Relaxed structures from a DFT study of SiC adsorbed on Al/Co-terminated CoAl(110)

They can include metastable forms and reference structures, such as a clean host or a free molecule. Learned potentials proposed many of the starting structures, and made any amorphous part.

A slab (Al32CCo32Si), relaxed in rev-vdW-DF2 with the first 32 atoms held:
66
Lattice="9.8332 0 0 -3.2777 9.2708 0 0 0 22.5" pbc="T T F"
Al 0 0 6
Co 2.458 0 6
Al 4.917 0 6
Co 7.375 0 6
Co -0.819 2.318 6
Al 1.639 2.318 6
Co 4.097 2.318 6
Al 6.555 2.318 6
Al -1.639 4.635 6
Co 0.819 4.635 6
Al 3.278 4.635 6
Co 5.736 4.635 6
Co -2.458 6.953 6
Al 0 6.953 6
Co 2.458 6.953 6
Al 4.917 6.953 6
Co 0.819 1.159 8.007
Al 3.278 1.159 8.007
Co 5.736 1.159 8.007
Al 8.194 1.159 8.007
Al 0 3.477 8.007
Co 2.458 3.477 8.007
Al 4.917 3.477 8.007
Co 7.375 3.477 8.007
Co -0.819 5.794 8.007
Al 1.639 5.794 8.007
Co 4.097 5.794 8.007
Al 6.555 5.794 8.007
Al -1.639 8.112 8.007
Co 0.819 8.112 8.007
Al 3.278 8.112 8.007
Co 5.736 8.112 8.007
Co 2.466 -0.001 10.001
Co 7.363 0.001 10.011
Al 1.638 2.312 10.003
Co 4.114 2.312 10.017
Al 6.559 2.309 9.989
Co 9 2.325 10.007
Al -1.625 4.65 9.998
Co 0.814 4.639 9.997
Al 3.272 4.642 10.019
Co 5.752 4.616 10.024
Co -2.457 6.948 10.005
Al 4.917 6.949 10.015
Al 0.003 6.956 10.029
Co 2.461 6.958 10.008
Al -3.273 9.268 10.013
Al 1.636 9.264 10.015
Co 0.831 1.161 11.934
Co 2.409 3.461 11.921
Co -0.824 5.776 11.945
Co 5.744 8.104 11.931
Co 5.801 1.235 12.025
Co 7.402 3.452 11.975
Co 4.089 5.822 11.953
Co 0.839 8.13 11.952
Al 8.254 1.112 12.147
Al 3.28 1.167 12.148
Al 0.008 3.455 12.129
Al 4.778 3.522 12.13
Al 1.635 5.794 12.131
Al 6.539 5.804 12.137
Al -1.631 8.117 12.135
Al 3.292 8.131 12.158
C 6.301 2.494 13.217
Si 6.554 4.028 14.191

A slab (Al32CCo32Si), relaxed in rev-vdW-DF2 with the first 32 atoms held:
66
Lattice="9.8332 0 0 -3.2777 9.2708 0 0 0 22.5" pbc="T T F"
Al 0 0 6
Co 2.458 0 6
Al 4.917 0 6
Co 7.375 0 6
Co -0.819 2.318 6
Al 1.639 2.318 6
Co 4.097 2.318 6
Al 6.555 2.318 6
Al -1.639 4.635 6
Co 0.819 4.635 6
Al 3.278 4.635 6
Co 5.736 4.635 6
Co -2.458 6.953 6
Al 0 6.953 6
Co 2.458 6.953 6
Al 4.917 6.953 6
Co 0.819 1.159 8.007
Al 3.278 1.159 8.007
Co 5.736 1.159 8.007
Al 8.194 1.159 8.007
Al 0 3.477 8.007
Co 2.458 3.477 8.007
Al 4.917 3.477 8.007
Co 7.375 3.477 8.007
Co -0.819 5.794 8.007
Al 1.639 5.794 8.007
Co 4.097 5.794 8.007
Al 6.555 5.794 8.007
Al -1.639 8.112 8.007
Co 0.819 8.112 8.007
Al 3.278 8.112 8.007
Co 5.736 8.112 8.007
Co 2.465 -0.001 10.002
Al 4.917 0.001 10.029
Co 7.367 0.005 10.018
Al 1.633 2.31 9.992
Co 4.101 2.312 10.003
Al 6.55 2.309 10.022
Co 9.002 2.323 9.999
Al -1.63 4.646 10.002
Co 0.816 4.641 9.988
Al 3.272 4.641 10.01
Co 5.751 4.633 10.022
Co 7.373 6.943 10.021
Al 0.003 6.962 10.01
Co 2.461 6.956 10.006
Al 4.922 6.951 10.017
Al -3.27 9.267 10.015
Co 0.842 1.17 11.932
Co 2.396 3.453 11.906
Co -0.808 5.816 11.916
Co 4.059 5.839 11.937
Co 0.82 8.11 11.95
Co 5.74 8.108 11.936
Co 5.772 1.169 12.035
Co 7.42 3.463 11.962
Al 8.253 1.138 12.126
Al 0.008 3.468 12.107
Al 4.769 3.499 12.056
Al 1.627 5.786 12.137
Al 3.275 8.121 12.146
Al 3.285 1.158 12.156
Al -1.64 8.131 12.151
Al 6.54 5.831 12.267
C 6.284 4.15 13.316
Si 6.312 2.408 13.877

A slab (Al32CCo32Si), relaxed in rev-vdW-DF2 with the first 32 atoms held:
66
Lattice="9.8332 0 0 -3.2777 9.2708 0 0 0 22.5" pbc="T T F"
Al 0 0 6
Co 2.458 0 6
Al 4.917 0 6
Co 7.375 0 6
Co -0.819 2.318 6
Al 1.639 2.318 6
Co 4.097 2.318 6
Al 6.555 2.318 6
Al -1.639 4.635 6
Co 0.819 4.635 6
Al 3.278 4.635 6
Co 5.736 4.635 6
Co -2.458 6.953 6
Al 0 6.953 6
Co 2.458 6.953 6
Al 4.917 6.953 6
Co 0.819 1.159 8.007
Al 3.278 1.159 8.007
Co 5.736 1.159 8.007
Al 8.194 1.159 8.007
Al 0 3.477 8.007
Co 2.458 3.477 8.007
Al 4.917 3.477 8.007
Co 7.375 3.477 8.007
Co -0.819 5.794 8.007
Al 1.639 5.794 8.007
Co 4.097 5.794 8.007
Al 6.555 5.794 8.007
Al -1.639 8.112 8.007
Co 0.819 8.112 8.007
Al 3.278 8.112 8.007
Co 5.736 8.112 8.007
Co 2.45 0.009 9.999
Co 7.384 0.004 10.021
Co -0.812 2.304 10.022
Al 1.645 2.326 10.022
Co 4.09 2.323 10.018
Al 6.56 2.313 10.017
Co 0.827 4.633 10.003
Al 3.277 4.634 10.029
Co 5.734 4.631 10.006
Al 8.187 4.638 10.01
Co 2.462 6.946 10.001
Al 4.91 6.947 10.011
Al 0.006 6.96 9.992
Co 7.369 6.954 9.988
Al 1.645 9.264 10.014
Al 6.549 9.259 10.002
Co 5.741 1.155 11.936
Co 7.321 3.498 11.937
Co 4.099 5.793 11.95
Co -0.818 5.86 11.906
Co 0.817 8.087 11.931
Co 5.72 8.094 11.916
Co 0.848 1.12 11.961
Co 2.462 3.439 12.035
Al 3.318 1.11 12.126
Al 4.908 3.475 12.146
Al -0.07 3.608 12.056
Al 6.559 5.808 12.137
Al -1.627 8.107 12.106
Al 1.642 5.787 12.156
Al 3.26 8.106 12.151
Al 8.155 1.161 12.268
C -0.177 1.962 13.316
Si 1.475 2.515 13.879

A slab (Al32CCo32Si), relaxed in rev-vdW-DF2 with the first 32 atoms held:
66
Lattice="9.8332 0 0 -3.2777 9.2708 0 0 0 22.5" pbc="T T F"
Al 0 0 6
Co 2.458 0 6
Al 4.917 0 6
Co 7.375 0 6
Co -0.819 2.318 6
Al 1.639 2.318 6
Co 4.097 2.318 6
Al 6.555 2.318 6
Al -1.639 4.635 6
Co 0.819 4.635 6
Al 3.278 4.635 6
Co 5.736 4.635 6
Co -2.458 6.953 6
Al 0 6.953 6
Co 2.458 6.953 6
Al 4.917 6.953 6
Co 0.819 1.159 8.007
Al 3.278 1.159 8.007
Co 5.736 1.159 8.007
Al 8.194 1.159 8.007
Al 0 3.477 8.007
Co 2.458 3.477 8.007
Al 4.917 3.477 8.007
Co 7.375 3.477 8.007
Co -0.819 5.794 8.007
Al 1.639 5.794 8.007
Co 4.097 5.794 8.007
Al 6.555 5.794 8.007
Al -1.639 8.112 8.007
Co 0.819 8.112 8.007
Al 3.278 8.112 8.007
Co 5.736 8.112 8.007
Co 2.433 0.018 10.015
Co -0.814 2.314 10.01
Al 1.642 2.325 10.022
Co 4.093 2.319 10.002
Al 6.55 2.315 10.026
Al -1.638 4.642 10.026
Co 0.822 4.643 9.996
Al 3.284 4.642 10.008
Co 5.747 4.628 10.008
Al 4.912 6.945 10.008
Al -0.002 6.962 10.014
Co 2.456 6.955 9.995
Co 7.372 6.956 10.002
Al 1.629 9.27 10.014
Co 4.091 9.266 9.996
Al 6.55 9.265 10.022
Co 5.691 1.147 11.945
Co 2.496 3.509 11.927
Co -0.824 5.84 11.945
Co 4.096 5.795 11.941
Co 0.801 8.125 11.939
Co 5.718 8.066 11.927
Co 0.782 1.185 12.034
Co 7.343 3.498 11.997
Al 8.103 1.081 12.064
Al 3.263 1.16 12.137
Al 4.911 3.485 12.144
Al 0.043 3.589 12.064
Al 1.646 5.828 12.145
Al 6.545 5.796 12.144
Al -1.645 8.125 12.137
Al 3.248 8.094 12.146
C -0.282 1.937 13.267
Si 8.213 2.883 14.068

A slab (Al32CCo32Si), relaxed in rev-vdW-DF2 with the first 32 atoms held:
66
Lattice="9.8332 0 0 -3.2777 9.2708 0 0 0 22.5" pbc="T T F"
Al 0 0 6
Co 2.458 0 6
Al 4.917 0 6
Co 7.375 0 6
Co -0.819 2.318 6
Al 1.639 2.318 6
Co 4.097 2.318 6
Al 6.555 2.318 6
Al -1.639 4.635 6
Co 0.819 4.635 6
Al 3.278 4.635 6
Co 5.736 4.635 6
Co -2.458 6.953 6
Al 0 6.953 6
Co 2.458 6.953 6
Al 4.917 6.953 6
Co 0.819 1.159 8.007
Al 3.278 1.159 8.007
Co 5.736 1.159 8.007
Al 8.194 1.159 8.007
Al 0 3.477 8.007
Co 2.458 3.477 8.007
Al 4.917 3.477 8.007
Co 7.375 3.477 8.007
Co -0.819 5.794 8.007
Al 1.639 5.794 8.007
Co 4.097 5.794 8.007
Al 6.555 5.794 8.007
Al -1.639 8.112 8.007
Co 0.819 8.112 8.007
Al 3.278 8.112 8.007
Co 5.736 8.112 8.007
Al 4.911 0 9.984
Al 9.827 0.005 10.025
Co -0.818 2.323 10.006
Al 1.634 2.308 10.032
Co 4.084 2.322 9.994
Al 6.538 2.33 10.009
Al -1.641 4.64 9.984
Co 0.828 4.621 9.996
Al 3.277 4.636 10.018
Co 5.728 4.646 9.994
Al 0.018 6.941 10.018
Co -2.456 6.972 10.033
Co 2.475 6.95 9.996
Al 4.924 6.961 10.032
Co -0.837 9.262 10.033
Co 4.093 9.268 10.006
Co 5.669 1.143 11.911
Co 2.455 3.471 11.95
Co 7.367 3.545 11.911
Co -0.81 5.706 11.917
Co 4.101 5.798 11.95
Co 0.906 8.132 11.917
Co 0.737 1.097 12.055
Al 3.253 1.151 12.128
Al 8.059 1.254 12.059
Al 4.918 3.476 12.129
Al 1.635 5.797 12.131
Al 6.554 5.82 12.128
Co 5.767 8.21 12.055
Al 0.001 3.433 12.164
Al -1.444 7.974 12.194
Al 3.319 8.126 12.164
C -2.75 8.897 13.283
Si 9.137 0.495 14.24
